Relaxed structures: amorphous SiO2/HfO2 with an oxide layer of 75% Na and 25% Al

Each slab has the added oxide between SiO2 below and HfO2 above. Learned potentials melted, quenched and relaxed it. DFT then relaxed only its middle, for up to 12 steps.

A slab (Al2Hf24Na6O102Si24), relaxed in r2SCAN:
158
Lattice="10.5 0 0 0 10.5 0 0 0 28" pbc="T T F"
O 7.792 6.409 5.226
O 9.318 0.576 5.34
O 5.131 6.697 5.334
O 4.4 3.028 5.416
O 6.5 4.325 5.379
O 0.735 9.336 5.364
O 9.634 3.344 5.51
O 1.735 3.892 5.601
O 2.828 7.731 5.623
O 7.236 1.981 5.665
O 10.344 5.91 5.717
Si 6.416 5.857 5.801
Si 8.843 1.992 6
Si 5.953 2.95 5.981
O 9.013 8.357 5.98
Si 0.259 4.372 6.12
Si 9.833 9.723 6.076
Si 9.035 6.769 6.182
Si 2.049 9.017 6.221
Si 3.193 3.701 6.329
O 2.794 10.474 6.329
Si 3.943 6.858 6.437
O 3.531 5.275 6.81
O 6.294 5.914 7.43
O 3.059 2.506 7.452
O 9.304 1.963 7.569
O 5.747 2.725 7.57
Si 2.815 0.906 7.681
O 0.318 4.396 7.748
O 4.352 7.884 7.673
O 1.593 8.544 7.704
O 9.842 10.011 7.676
O 8.743 6.346 7.754
Si 10.226 0.905 8.403
O 1.346 0.961 8.372
Si 7.461 5.685 8.532
O 3.918 0.04 8.567
O 7.516 4.09 8.849
O 2.281 6.009 8.792
Si 6.29 3.016 9.024
Si 1.745 7.562 8.981
Si 4.173 8.918 8.971
Si 0.777 5.317 9.073
O 0.273 6.978 9.447
O 7.253 6.563 9.83
O 2.858 8.386 9.836
O 5.476 8.657 9.878
O 9.794 0.838 9.961
O 6.978 2.003 10.098
O 4.998 3.285 10.06
O 0.676 4.449 10.36
Si 6.356 7.591 10.787
Na 9.101 3.818 10.873
Na 2.948 4.432 10.922
Si 5.991 2.64 11.29
O 5.304 6.461 11.433
Na 9.502 7.819 11.534
Si 9.536 0.7 11.575
O 6.648 4.059 11.795
O 7.313 8.21 11.833
O 8.06 0.338 12.024
O 9.911 2.17 12.187
O 0.027 10.025 12.198
O 5.634 1.669 12.456
Si 5.817 5.306 12.456
O 4.386 4.699 13.009
Al 7.046 0.961 13.303
O 9.133 4.383 13.319
O 6.871 5.934 13.498
Si 9.452 2.78 13.666
Si 0.452 9.726 13.774
O 1.044 8.197 13.867
O 9.205 6.937 13.993
O 8.045 2.149 14.086
Si 8.348 5.574 14.11
Na 7.552 8.525 14.07
O 1.595 0.21 14.293
Si 4.078 4.586 14.638
Na 3.205 8.231 14.617
O 6.434 10.416 14.552
O 0.157 2.576 14.675
O 9.631 9.795 14.745
Al 0.123 7.214 15.007
O 2.809 3.626 15.06
O 3.821 1.238 15.159
O 5.547 4.296 15.241
O 3.421 5.978 15.192
Hf 1.855 1.737 15.546
O 0.469 5.6 15.619
O 8.129 5.268 15.675
Hf 5.207 0.316 15.991
O 4.343 9.097 16.474
Hf 2.174 5.061 16.611
O 0.347 8.12 16.586
O 7.916 8.456 16.686
Hf 9.503 9.739 16.777
O 7.83 3.262 17
O 0.924 3.38 16.963
Hf 6.335 4.724 17.022
O 0.456 0.727 17.06
Hf 9.544 4.588 17.117
O 4.193 4.167 17.361
O 2.764 1.476 17.574
O 5.723 1.336 17.694
O 5.703 6.574 17.75
O 2.775 6.685 17.731
O 8.411 0.427 17.949
O 8.137 5.681 18.114
Hf 4.258 8.133 18.132
O 0.461 5.654 18.161
Hf 7.579 7.586 18.389
Hf 0.911 2.109 18.491
Hf 7.62 2.051 18.515
Hf 4.189 2.53 18.469
Hf 0.907 7.532 18.481
O 9.562 3.119 18.887
O 9.551 8.491 18.889
O 6.053 3.562 19.003
Na 4.11 5.555 19.031
O 2.505 8.796 19.027
O 5.981 8.777 19.03
O 2.433 3.44 19.136
O 0.757 2.161 20.667
O 4.254 2.162 20.667
O 7.755 2.163 20.668
O 0.756 7.412 20.659
O 4.257 7.413 20.658
O 7.758 7.413 20.66
O 0.757 4.688 20.857
O 4.253 4.688 20.854
O 7.755 4.689 20.856
O 0.756 9.939 20.856
O 4.261 9.941 20.855
O 7.76 9.942 20.853
Hf 2.505 3.571 21.149
Hf 6.004 3.573 21.146
Hf 9.505 3.573 21.148
Hf 2.509 8.825 21.139
Hf 6.01 8.825 21.14
Hf 9.507 8.824 21.142
Hf 4.259 0.908 22.249
Hf 7.758 0.909 22.25
Hf 0.758 6.16 22.244
Hf 4.256 6.161 22.242
Hf 7.756 6.161 22.244
Hf 0.757 0.908 22.25
O 2.504 2.201 22.625
O 6.002 2.205 22.622
O 9.508 2.203 22.622
O 2.505 7.453 22.611
O 6.007 7.456 22.614
O 9.509 7.454 22.616
O 2.507 5.011 22.674
O 6.004 5.015 22.668
O 9.505 5.013 22.671
O 2.509 10.259 22.669
O 6.011 10.261 22.671
O 9.505 10.26 22.674

A slab (Al2Hf24Na6O102Si24), relaxed in r2SCAN:
158
Lattice="10.5 0 0 0 10.5 0 0 0 28" pbc="T T F"
O 3.676 7.601 5.169
O 3.082 10.198 5.302
O 5.307 5.463 5.384
O 2.122 2.226 5.465
O 2.661 4.949 5.459
O 0.123 4.007 5.66
O 5.762 9.239 5.675
Si 3.829 6.07 5.766
Si 4.127 9.036 5.848
O 0.396 0.261 5.893
O 7.866 4.524 5.918
O 7.292 7.121 5.909
Si 1.979 0.696 6.041
O 8.884 2.026 6.018
Si 1.704 3.715 6.022
O 8.358 9.813 5.972
Si 9.169 3.607 6.343
Si 6.698 5.622 6.265
Si 7.172 8.71 6.341
Si 9.377 0.523 6.471
O 3.804 6.419 7.349
O 4.008 9.13 7.464
O 2.336 0.606 7.636
O 1.901 3.538 7.625
O 6.119 5.39 7.816
O 9.402 3.874 7.928
O 7.287 8.563 7.975
O 9.405 0.626 8.098
O 8.967 6.445 8.211
Si 4.685 5.792 8.54
Si 3.455 10.267 8.46
Si 9.754 5.168 8.833
O 0.86 5.498 8.885
Si 8.414 7.812 8.886
O 4.608 0.813 8.982
Si 2.012 4.297 9.019
O 9.739 8.798 9.096
O 3.563 4.775 9.21
Si 9.795 10.386 9.456
O 2.851 9.327 9.627
O 5.161 6.734 9.761
O 0.64 0.681 9.93
O 1.655 3.22 10.198
O 9.236 5.011 10.348
O 7.808 7.619 10.35
Si 4.817 1.127 10.609
O 8.776 0.137 10.668
O 6.403 1.075 10.794
Si 0.741 2.024 10.854
O 4.26 2.546 11.172
O 9.803 2.659 11.153
Si 3.138 9.162 11.199
Si 4.983 6.657 11.369
O 4.153 10.41 11.511
Si 7.565 0.394 11.669
Si 9.458 4.166 11.732
O 3.748 7.711 11.662
O 4.625 5.149 11.774
Si 7.656 7.88 11.931
O 1.7 9.253 11.926
O 7.161 9.429 12.241
O 1.321 1.423 12.261
O 6.26 7.076 12.277
Si 4.426 3.641 12.412
O 7.985 4.015 12.446
Na 1.945 5.559 12.559
O -0.001 4.711 12.776
O 8.952 7.497 12.777
O 7.764 1.375 12.948
Si 1.109 10.42 12.912
O 5.719 3.099 13.238
O 10.103 10.065 13.349
Si 7.311 2.899 13.414
O 3.248 3.865 13.443
Al 9.586 8.505 14.111
O 2.138 10.442 14.148
Na 5.872 8.894 14.306
Na 2.388 2.121 14.373
Na 9.278 5.176 14.684
O 7.792 3.017 14.928
O 0.674 8.144 14.936
Na 8.734 0.581 14.953
O 3.833 8.134 14.991
O 8.073 8.663 15.008
Al 2.296 8.947 15.028
Na 3.961 5.53 15.162
O 2.411 1.722 16.749
O 5.928 6.938 16.673
O 9.406 6.893 16.722
O 2.304 9.456 16.738
O 5.849 1.716 16.775
O 9.499 1.707 16.77
O 2.465 4.195 16.802
O 5.782 4.206 16.8
O 9.522 4.19 16.814
O 5.903 9.451 16.772
O 2.385 6.955 16.869
O 9.505 9.457 16.938
Hf 7.625 2.897 17.02
Hf 7.69 8.189 16.985
Hf 4.239 8.087 17.068
Hf 0.58 8.046 17.183
Hf 0.673 2.874 17.27
Hf 4.168 2.858 17.284
Hf 2.406 0.251 18.331
Hf 5.924 0.272 18.299
Hf 9.369 5.54 18.324
Hf 5.951 5.566 18.303
Hf 9.417 0.311 18.366
Hf 2.416 5.554 18.35
O 7.663 1.422 18.465
O 4.207 6.626 18.539
O 7.663 6.68 18.51
O 4.141 1.391 18.641
O 0.611 6.616 18.629
O 0.696 1.417 18.651
O 7.654 4.131 18.708
O 4.119 9.376 18.72
O 7.647 9.405 18.74
O 0.701 4.117 18.82
O 4.146 4.118 18.835
O 0.737 9.369 18.809
O 2.416 0.023 20.461
O 5.916 0.026 20.455
O 9.407 0.025 20.457
O 2.418 5.275 20.465
O 5.92 5.278 20.467
O 9.409 5.276 20.469
O 2.42 2.746 20.654
O 5.917 2.749 20.659
O 9.415 2.75 20.657
O 2.419 7.996 20.657
O 5.922 7.996 20.66
O 9.418 7.996 20.657
Hf 0.668 3.863 20.946
Hf 4.169 3.863 20.948
Hf 0.668 9.111 20.942
Hf 4.171 9.11 20.941
Hf 7.668 9.112 20.941
Hf 7.666 3.866 20.951
Hf 2.418 1.274 22.044
Hf 5.917 1.272 22.044
Hf 9.414 1.275 22.043
Hf 2.419 6.526 22.049
Hf 5.92 6.525 22.053
Hf 9.418 6.526 22.053
O 0.669 5.229 22.421
O 4.169 5.228 22.423
O 7.665 5.229 22.431
O 0.661 10.479 22.414
O 4.17 10.476 22.414
O 7.663 10.479 22.415
O 0.669 2.419 22.466
O 4.165 2.418 22.473
O 7.666 2.421 22.473
O 0.669 7.672 22.471
O 4.169 7.671 22.471
O 7.671 7.674 22.475

A slab (Al2Hf24Na6O102Si24), relaxed in r2SCAN:
158
Lattice="10.5 0 0 0 10.5 0 0 0 28" pbc="T T F"
O 2.317 4.683 5.213
O 4.77 3.497 5.406
O 10.159 4.002 5.375
O 4.715 6.122 5.483
O 7.372 3.883 5.765
Si 3.841 4.795 5.805
O 1.594 2.268 5.986
Si 1.159 3.825 6.001
O 6.919 7.622 6.017
O 6.469 1.469 6.238
Si 6.066 3.047 6.289
Si 8.874 3.632 6.327
O 2.811 0.039 6.359
O 8.157 9.908 6.359
Si 5.41 7.195 6.493
O 8.982 2.022 6.62
O 4.389 8.449 6.561
O 9.612 7.793 6.773
Si 7.846 0.887 6.916
Si 8.081 8.376 6.901
Si 2.26 1.358 7.135
Si 3.17 9.232 7.252
O 3.602 4.779 7.404
O 1.856 8.238 7.419
O 1.033 4.197 7.588
O 8.996 4.578 7.649
O 3.384 2.216 7.947
O 5.712 3.369 7.861
Si 0.318 7.854 7.894
O 5.585 6.609 8.008
O 1.217 0.791 8.238
Si 4.162 3.597 8.347
O 7.768 0.681 8.501
Si 10.361 4.846 8.502
O 7.567 8.204 8.46
O 3.718 9.927 8.628
O 0.245 6.421 8.668
O 10.392 9.069 8.87
Si 6.625 7.017 9.143
Si 0.61 10.461 9.434
O 8.72 2.845 9.628
Si 7.582 1.699 9.829
O 7.276 5.67 9.804
O 0.235 4.085 9.908
O 3.966 4.085 9.86
O 10.138 1.01 10.1
O 6.483 2.877 10.209
O 5.632 7.716 10.196
Si 3.287 9.664 10.234
Si 10.101 2.623 10.434
O 1.898 10.45 10.42
Si 7.075 4.326 10.816
O 4.679 10.059 11.035
O 2.811 8.33 11.092
O 7.656 0.912 11.226
Na 1.237 5.828 11.437
Si 5.595 8.742 11.418
Si 4.177 4.332 11.468
O 5.763 4.684 11.723
O 7.142 9.011 11.745
O 8.302 4.449 11.86
O 10.302 2.58 11.981
O 3.555 5.782 11.951
O 3.454 3.209 12.314
O 0.485 7.913 12.328
Si 7.705 10.371 12.466
Si 1.964 8.53 12.575
Na 7.153 6.554 12.734
O 5.067 7.973 12.703
O 9.156 10.003 12.991
Na 4.135 0.997 13.194
Si 4.108 6.746 13.187
O 1.992 10.005 13.181
Hf 9.676 3.836 13.356
O 0.911 4.7 13.446
Al 9.778 8.43 13.532
O 6.595 0.279 13.621
O 2.717 7.47 13.615
O 8.876 7.02 14.096
O 5.031 5.997 14.226
Hf 2.674 3.56 14.338
O 2.442 1.697 14.543
O 10.214 2.214 14.522
O 8.09 3.848 14.726
Hf 0.947 0.453 14.811
O 4.601 3.483 14.772
O 0.204 8.948 14.92
Na 1.077 6.331 15.04
Hf 6.193 4.515 15.24
O 7.621 9.053 15.265
Si 6.76 10.396 15.273
Al 8.155 7.458 15.663
O 7.384 1.199 15.959
O 1.744 4.174 16
Hf 9.024 2.292 16.125
O 6.876 6.365 16.248
O 5.436 10.122 16.168
O 9.961 0.513 16.497
O 1.853 10.355 16.511
O 1.538 7.508 16.788
O 6.343 3.626 16.908
Hf 0.159 8.931 16.975
O 9.177 7.616 17.076
O 9.856 3.408 17.517
O 4.276 6.693 17.63
Hf 1.527 3.786 17.929
O 3.497 3.945 17.991
Hf 6.097 6.91 18.053
Hf 5.475 10.435 18.148
O 4.055 1.39 18.164
Hf 2.431 0.268 18.385
Hf 2.598 7.337 18.389
Hf 5.232 3.33 18.475
O 3.796 9.226 18.459
Na 9.357 5.753 18.575
O 1.316 5.561 18.848
O 6.453 8.758 18.812
O 6.439 1.654 18.924
O 1.297 1.891 18.866
O 1.165 8.993 18.854
O 6.264 5.199 18.973
Na 9.043 1.881 19.172
O 2.618 0.079 20.561
O 7.869 0.072 20.569
O 2.616 3.581 20.565
O 7.867 3.578 20.568
O 2.611 7.088 20.563
O 7.863 7.077 20.567
O 0.092 0.08 20.756
O 5.343 0.079 20.762
O 0.09 3.581 20.757
O 5.343 3.579 20.762
O 0.087 7.082 20.756
O 5.338 7.079 20.759
Hf 1.208 1.83 21.046
Hf 1.204 5.333 21.047
Hf 1.207 8.831 21.045
Hf 6.458 1.828 21.055
Hf 6.455 5.331 21.053
Hf 6.456 8.829 21.052
Hf 3.871 0.078 22.146
Hf 9.126 0.076 22.148
Hf 3.871 3.578 22.149
Hf 9.123 3.578 22.15
Hf 3.868 7.081 22.147
Hf 9.121 7.079 22.149
O 2.579 1.832 22.518
O 7.832 1.831 22.524
O 2.576 5.335 22.518
O 7.829 5.331 22.523
O 2.578 8.835 22.519
O 7.829 8.828 22.525
O 5.019 1.828 22.575
O 10.272 1.828 22.57
O 5.016 5.33 22.575
O 10.27 5.33 22.572
O 5.019 8.827 22.575
O 10.271 8.83 22.572

A slab (Al2Hf24Na6O102Si24), relaxed in r2SCAN:
158
Lattice="10.5 0 0 0 10.5 0 0 0 28" pbc="T T F"
O 1.498 8.148 5.195
O 4.139 8.991 5.325
O 9.318 9.075 5.297
O 3.448 6.298 5.615
O 6.758 9.815 5.564
Si 2.994 7.885 5.798
Si 0.307 8.926 5.986
O 0.81 10.486 6.089
Si 8.231 9.89 6.223
Si 5.265 9.789 6.251
O 5.073 0.924 6.425
O 8.931 0.849 6.615
O 4.364 3.748 6.656
O 0.397 2.699 6.867
Si 3.603 5.219 6.876
Si 0.012 1.104 6.978
Si 4.455 2.186 7.262
O 2.082 4.79 7.306
O 2.825 8.132 7.406
O 10.45 8.149 7.404
O 2.952 1.601 7.461
O 5.263 8.869 7.628
O 8.076 9.159 7.656
Si 1.056 3.74 7.976
O 4.382 6.175 7.984
O 8.307 6.559 8.075
Si 9.045 8.014 8.234
Si 4.171 7.804 8.264
O 0.596 0.721 8.476
O 5.297 2.321 8.661
Si 2.056 1.378 8.794
O 6.665 4.502 8.776
O 10.365 4.466 8.783
O 1.779 2.927 9.189
Si 7.539 5.777 9.262
Si 6.066 3.256 9.684
O 3.875 8.191 9.773
O 9.182 8.336 9.855
O 2.735 0.664 10.049
O 6.463 6.787 9.974
Si 10.106 4.714 10.356
O 8.66 5.467 10.4
O 7.136 2.374 10.513
O 4.941 3.855 10.67
O 0.903 5.497 10.919
O 7.462 10.01 11.051
O 5.22 0.846 11.209
O 9.926 3.385 11.19
Na 0.41 0.501 11.325
Si 8.564 8.826 11.302
Si 3.64 8.246 11.356
Si 3.644 0.736 11.454
Si 7.136 1.065 11.555
Si 6.349 6.925 11.582
O 2.445 7.296 11.766
O 8.814 1.34 12.029
O 5.073 7.829 12.007
O 3.387 9.689 11.996
Si 1.934 5.81 12.118
O 7.682 7.676 12.097
Si 4.825 4.426 12.166
O 3.307 4.957 12.293
O 6.028 5.539 12.309
O 9.77 9.19 12.307
O 2.858 1.641 12.532
Si 9.385 2.76 12.596
Na 5.707 9.641 13.016
O 6.67 1.12 13.153
O 5.144 3.458 13.386
O 8.173 3.545 13.362
O 0.172 2.717 13.536
O 1.182 5.64 13.528
O 0.825 0.197 13.721
Al 6.688 2.752 13.843
Si 10.486 9.346 13.848
Al 1.598 1.762 13.87
O 1.069 8.157 13.927
Na 4.429 1.524 14.746
Si 1.057 6.76 14.729
Na 3.466 4.625 15.106
O 9.441 9.177 15.057
O 2.49 2.35 15.243
Na 8.675 4.963 15.245
Na 7.903 0.281 15.261
O 6.431 2.339 15.449
O 10.217 6.542 15.572
O 2.387 6.66 15.622
O 7.795 6.569 16.948
Hf 9.477 7.92 16.945
O 0.783 1.137 17.102
O 4.43 1.243 17.067
O 4.379 3.741 17.09
O 4.603 6.476 17.104
O 0.992 8.666 17.143
O 4.501 8.996 17.08
O 7.709 9.095 17.061
O 8.073 1.28 17.206
O 0.874 3.724 17.183
O 8.098 3.798 17.165
Hf 2.614 2.365 17.304
Hf 2.876 7.728 17.309
Hf 6.179 2.439 17.409
Hf 6.182 7.678 17.59
Hf 9.724 2.383 17.662
O 9.867 6.25 18.36
Hf 4.457 5.045 18.607
Hf 8.02 5.185 18.584
O 2.562 6.205 18.576
Hf 0.917 10.213 18.595
Hf 4.414 10.381 18.621
Hf 0.934 5.012 18.7
Hf 7.941 10.362 18.684
O 2.628 0.923 18.79
O 6.178 0.968 18.862
O 9.6 8.948 18.912
O 6.183 3.746 19.037
O 6.254 6.24 18.987
O 9.727 0.977 19.095
O 2.706 3.688 19.083
O 2.736 8.93 19.069
O 9.69 3.765 19.183
O 6.175 8.963 19.151
O 4.444 4.849 20.766
O 0.944 4.853 20.763
O 7.926 4.852 20.768
O 0.943 10.104 20.768
O 4.428 10.096 20.763
O 7.948 10.098 20.768
O 4.437 2.32 20.949
O 0.938 2.33 20.965
O 7.932 2.326 20.955
O 0.943 7.576 20.955
O 4.441 7.572 20.957
O 7.944 7.576 20.965
Hf 2.691 3.443 21.247
Hf 9.685 3.441 21.248
Hf 2.692 8.694 21.248
Hf 6.191 8.687 21.247
Hf 6.183 3.445 21.25
Hf 9.694 8.695 21.254
Hf 4.435 0.856 22.344
Hf 7.936 0.859 22.346
Hf 0.943 6.109 22.346
Hf 0.939 0.857 22.352
Hf 4.44 6.105 22.35
Hf 7.939 6.105 22.352
O 2.692 4.816 22.718
O 6.185 4.813 22.728
O 9.688 4.816 22.714
O 2.687 10.065 22.724
O 6.185 10.065 22.71
O 9.693 10.067 22.725
O 2.692 2.008 22.775
O 6.183 2.006 22.775
O 9.681 2.006 22.774
O 2.69 7.258 22.776
O 6.189 7.255 22.777
O 9.695 7.255 22.777

A slab (Al2Hf24Na6O102Si24), relaxed in r2SCAN:
158
Lattice="10.5 0 0 0 10.5 0 0 0 28" pbc="T T F"
O 9.98 6.447 5.098
O 8.835 9.25 5.119
O 1.002 4.284 5.444
O 8.344 1.584 5.525
Si 9.176 7.733 5.737
O 8.813 4.104 5.84
O 4.013 0.08 5.9
O 3.7 4.014 5.862
Si 10.143 5.045 5.938
O 7.734 7.048 5.929
O 5.351 8.254 5.892
Si 8.335 0.041 6.048
O 2.123 1.965 5.965
O 6.27 3.27 6.11
Si 2.203 3.553 6.27
O 1.362 9.98 6.324
Si 7.845 2.907 6.361
O 6.756 10.362 6.387
O 5.545 5.747 6.48
Si 5.262 9.753 6.516
Si 2.582 0.539 6.552
Si 6.294 7.138 6.61
Si 5.084 4.227 6.678
O 10.095 8.07 7.033
O 9.394 0.018 7.303
Si 0.196 9.522 7.389
O 10.331 5.324 7.541
O 1.98 3.914 7.858
O 7.871 2.614 7.976
O 4.989 9.603 8.103
O 2.798 0.661 8.151
O 4.756 4.007 8.247
O 6.611 7.559 8.157
Si 0.583 4.335 8.587
O 10.26 2.956 8.76
O 0.914 9.46 8.837
Si 6.011 8.759 9.09
Na 9.946 7.266 9.199
Si 8.842 2.464 9.283
Si 2.098 10.431 9.463
O 7.359 9.505 9.579
O 9.01 0.941 9.808
Si 4.389 3.874 9.778
O 0.444 5.178 9.972
O 3.195 9.523 10.16
O 4.287 2.346 10.296
O 2.991 4.531 10.254
Si 7.737 0.259 10.53
O 6.609 1.403 10.457
O 5.586 4.685 10.507
O 5.36 8.255 10.475
O 1.388 0.762 10.62
O 8.608 3.362 10.604
O 3.135 7.014 10.752
Si 3.846 8.402 11.094
Si 5.358 1.829 11.404
O 9.905 7.16 11.365
Si 2.964 5.59 11.474
Si 0.097 5.77 11.534
O 0.446 2.586 12.007
Si 9.445 3.235 12.02
Na 7.712 7.4 11.97
O 8.015 10.329 12.049
O 4.967 0.565 12.239
Si 1.075 1.089 12.202
Si 5.656 4.683 12.151
O 1.569 5.686 12.28
O 9.69 4.758 12.445
O 5.663 3.048 12.47
O 4.124 5.255 12.555
O 6.83 5.461 12.742
O 3.725 8.71 12.659
O 10.36 0.265 12.965
O 8.566 2.27 12.977
O 2.367 0.803 13.095
Si 8.793 0.653 13.261
Al 3.832 10.361 13.345
O 7.553 8.099 14.006
Na 3.054 6.929 14.222
Na 6.298 1.841 14.383
O 8.191 0.384 14.696
Na 7.481 5.727 14.759
Na 9.594 8.604 14.821
O 4.752 10.203 14.821
Hf 6.111 8.426 15.126
O 4.975 6.816 15.164
O 10.383 7.374 16.518
O 6.346 1.857 16.63
O 2.822 4.65 16.591
O 9.974 9.951 16.649
O 2.89 1.823 16.668
O 9.921 1.954 16.748
O 2.772 7.103 16.725
O 7.056 7.326 16.67
O 6.484 9.822 16.661
O 2.797 9.863 16.708
O 6.489 4.83 16.787
O 9.578 4.971 16.912
Hf 4.529 5.79 16.922
Hf 4.592 0.487 16.953
Hf 8.241 0.594 16.954
Hf 1.157 0.566 17.141
Hf 1.077 5.838 17.109
Al 7.97 5.673 17.528
Hf 2.872 3.18 18.171
Hf 6.337 3.185 18.206
Hf 9.961 8.429 18.175
Hf 2.897 8.455 18.212
Hf 9.775 3.302 18.251
Hf 6.556 8.461 18.286
O 4.694 9.519 18.345
O 1.091 4.266 18.422
O 4.593 4.261 18.373
O 8.238 9.601 18.432
O 4.751 7.01 18.544
O 1.144 9.565 18.548
O 4.64 1.732 18.644
O 8.118 1.777 18.624
O 1.199 1.768 18.713
O 8.015 4.287 18.696
O 1.142 7.002 18.739
O 8.258 6.998 18.73
O 2.908 2.906 20.348
O 9.909 2.908 20.345
O 6.412 2.911 20.35
O 2.923 8.16 20.355
O 6.418 8.162 20.36
O 9.914 8.157 20.357
O 2.914 0.384 20.545
O 9.914 0.383 20.539
O 2.914 5.637 20.543
O 9.914 5.636 20.543
O 6.415 0.388 20.552
O 6.414 5.638 20.55
Hf 1.163 1.502 20.829
Hf 4.663 1.502 20.836
Hf 8.165 1.503 20.833
Hf 1.165 6.753 20.838
Hf 4.666 6.754 20.842
Hf 8.166 6.756 20.843
Hf 2.91 4.167 21.929
Hf 6.412 4.167 21.934
Hf 9.912 4.166 21.928
Hf 2.915 9.418 21.937
Hf 6.416 9.42 21.941
Hf 9.916 9.42 21.935
O 1.161 2.877 22.298
O 4.661 2.877 22.303
O 8.163 2.878 22.302
O 1.168 8.128 22.307
O 4.666 8.13 22.312
O 8.166 8.129 22.315
O 1.162 0.07 22.361
O 4.662 0.07 22.366
O 8.169 0.071 22.363
O 1.163 5.316 22.359
O 4.66 5.316 22.365
O 8.165 5.317 22.363

A slab (Al2Hf24Na6O102Si24), relaxed in r2SCAN:
158
Lattice="10.5 0 0 0 10.5 0 0 0 28" pbc="T T F"
O 6.786 10.088 5.198
O 1.712 0.873 5.326
O 9.535 0.22 5.403
O 4.285 0.281 5.391
O 4.627 8.132 5.457
O 3.583 2.873 5.749
O 4.343 5.45 5.704
O 7.779 2.079 5.757
O 2.183 6.984 5.772
Si 5.308 9.598 5.808
Si 8.001 0.454 5.935
Si 3.167 1.306 5.958
Si 0.483 0.132 6.137
O 9.868 6.897 6.082
Si 3.774 6.914 6.168
O 8.024 4.979 6.348
O 0.832 9.074 6.411
Si 4.42 4.039 6.532
Si 0.841 7.464 6.56
Si 7.532 3.424 6.681
O 5.934 3.531 6.739
Si 8.569 6.41 6.971
O 7.524 7.674 7.213
O 5.565 9.463 7.405
O 7.997 10.326 7.465
O 0.487 0.898 7.584
O 3.092 1.121 7.564
O 3.866 6.94 7.813
O 8.294 2.97 8.032
O 3.903 4.361 8.046
Si 7.041 9.083 7.967
O 1.005 6.893 8.084
Si 1.804 0.98 8.529
O 9.058 6.115 8.482
Na 5.096 1.215 8.877
Si 3.947 5.738 8.919
Si 10.387 6.652 9.284
O 1.767 2.302 9.495
O 2.059 10.224 9.53
Si 8.285 2.774 9.62
O 6.949 9.024 9.561
O 5.378 5.883 9.69
O 9.473 1.68 9.84
O 10.318 8.175 9.852
O 2.797 5.719 10.044
O 6.887 1.957 10.101
O 4.536 9.796 10.178
O 8.442 4.151 10.355
O 10.39 5.659 10.566
Si 5.916 9.188 10.82
Si 3.063 10.111 10.844
Si 1.943 2.267 11.126
Si 9.668 1.025 11.3
Si 5.718 6.114 11.291
O 3.142 1.181 11.386
Si 8.8 5.459 11.406
Si 9.742 8.354 11.374
O 9.334 9.96 11.36
O 8.621 7.17 11.469
O 5.691 7.756 11.525
Si 2.879 5.304 11.629
Si 6.84 1.485 11.711
O 2.311 3.736 11.733
O 0.606 1.606 11.832
O 7.03 5.398 11.827
O 6.42 10.409 11.778
O 2.754 9.052 11.957
O 4.456 5.402 12.069
O 8.43 1.656 12.164
O 6.124 2.588 12.6
O 2.129 6.296 12.613
O 0.22 8.303 12.604
O 9.202 4.674 12.792
Al 1.83 8.002 13.037
Hf 7.641 3.606 13.607
Na 0.787 4.642 13.57
Na 9.03 10.097 14.54
Na 4.515 3.29 14.584
O 8.121 2.063 14.714
O 2.095 8.274 14.744
Na 3.895 6.357 14.839
O 8.933 7.941 14.778
O 6.678 4.572 14.925
O 5.569 1.04 15.142
O 2.616 4.489 15.07
O 0.055 5.636 15.401
Si 9.543 6.864 15.709
Al 4.314 0.93 16.265
Hf 7.115 1.621 16.389
O 3.22 2.261 16.604
Hf 1.57 4.838 16.598
O 5.393 6.352 16.624
Na 6.957 8.273 16.587
O 8.311 6.283 16.699
Hf 1.772 8.484 16.667
O 3.167 10.12 16.712
O 8.1 10.39 16.672
O 0.604 2.991 16.892
O 5.656 3.132 16.917
O 2.644 6.663 16.93
O 8.243 3.301 16.962
Hf 6.73 4.855 17.026
O 10.441 7.543 17.022
O 0.465 10.11 17.045
Hf 1.521 1.306 17.435
O 5.283 0.819 17.786
Hf 4.24 6.494 18.244
Hf 9.184 10.315 18.339
Hf 4.232 3.101 18.362
Hf 9.556 3.232 18.404
O 2.851 4.565 18.429
O 0.098 5.031 18.389
O 5.306 8.254 18.436
Hf 9.296 6.543 18.498
Hf 4.215 9.816 18.577
O 5.36 4.849 18.7
O 0.041 1.422 18.788
O 8.419 8.434 18.848
O 2.615 8.502 18.784
O 8.009 1.405 18.852
O 8.021 4.97 18.893
O 2.866 1.373 18.951
O 3.951 3.139 20.531
O 9.202 3.135 20.527
O 3.951 6.638 20.53
O 9.2 6.634 20.528
O 3.951 10.136 20.53
O 9.2 10.134 20.528
O 1.422 3.135 20.726
O 6.673 3.134 20.725
O 1.423 6.637 20.725
O 6.672 6.634 20.723
O 1.423 10.137 20.726
O 6.672 10.135 20.723
Hf 2.535 1.386 21.014
Hf 7.785 1.385 21.01
Hf 2.536 4.888 21.014
Hf 7.786 4.885 21.01
Hf 2.537 8.387 21.013
Hf 7.785 8.385 21.011
Hf 5.2 3.135 22.115
Hf 10.448 3.134 22.114
Hf 5.199 6.634 22.114
Hf 10.448 6.634 22.113
Hf 5.199 10.134 22.115
Hf 10.449 10.134 22.114
O 1.093 1.384 22.538
O 3.902 1.388 22.488
O 6.344 1.385 22.536
O 9.151 1.387 22.485
O 1.092 4.885 22.536
O 3.902 4.891 22.49
O 6.344 4.884 22.536
O 9.152 4.886 22.486
O 1.093 8.385 22.538
O 3.902 8.388 22.489
O 6.345 8.384 22.534
O 9.151 8.385 22.485
